Relaxed structures: PtSe2 on SnSe

In the stack, the two sheets are strained by up to about 3% to share a cell.

The stack (Pt11Se36Sn14), relaxed in r2SCAN+rVV10:
61
Lattice="9.8281 0 0 0.9576 13.2667 0 0 0 22.7943" pbc="T T F"
Sn 3.032 0.851 7.011
Sn 8.791 2.745 6.997
Sn 4.71 4.644 6.975
Sn 0.632 6.545 6.99
Sn 6.385 8.439 7.008
Sn 2.305 10.328 7.007
Sn 8.056 12.225 7.003
Se 5.595 1.99 7.25
Se 7.276 5.785 7.249
Se 3.196 7.674 7.179
Se 8.941 9.573 7.166
Se 4.866 11.466 7.233
Se 9.669 0.089 7.259
Se 1.524 3.894 7.262
Se 2.726 1.049 9.707
Se 8.512 2.918 9.681
Se 4.435 4.815 9.651
Se 10.156 6.748 9.679
Se 6.069 8.619 9.705
Se 1.995 10.481 9.701
Se 7.742 12.406 9.699
Sn 5.914 1.815 9.936
Sn 7.599 5.575 9.934
Sn 3.505 7.47 9.87
Sn 9.232 9.392 9.875
Sn 5.176 11.275 9.939
Sn 1.12 13.164 9.95
Sn 1.841 3.703 9.951
Se 4.552 0.96 13.131
Se 1.054 2.165 13.132
Se 7.393 3.384 13.134
Se 3.909 4.586 13.14
Se 0.429 5.78 13.136
Se 6.764 6.998 13.136
Se 6.143 10.613 13.14
Se 2.655 11.828 13.146
Se 9.005 13.036 13.139
Se 3.284 8.216 13.161
Se 9.646 9.408 13.158
Pt 0.309 0.171 14.474
Pt 6.647 1.379 14.46
Pt 3.16 2.581 14.453
Pt 9.502 3.786 14.456
Pt 6.015 4.996 14.46
Pt 2.529 6.198 14.467
Pt 8.873 7.4 14.461
Pt 5.39 8.617 14.473
Pt 1.906 9.832 14.488
Pt 8.247 11.032 14.461
Pt 4.759 12.231 14.464
Se 2.421 0.578 15.784
Se 8.747 1.788 15.788
Se 5.256 2.995 15.781
Se 1.774 4.192 15.779
Se 8.119 5.398 15.781
Se 4.635 6.613 15.79
Se 1.144 7.819 15.789
Se 7.494 9.028 15.783
Se 4.009 10.239 15.808
Se 10.337 11.445 15.805
Se 6.863 12.64 15.78
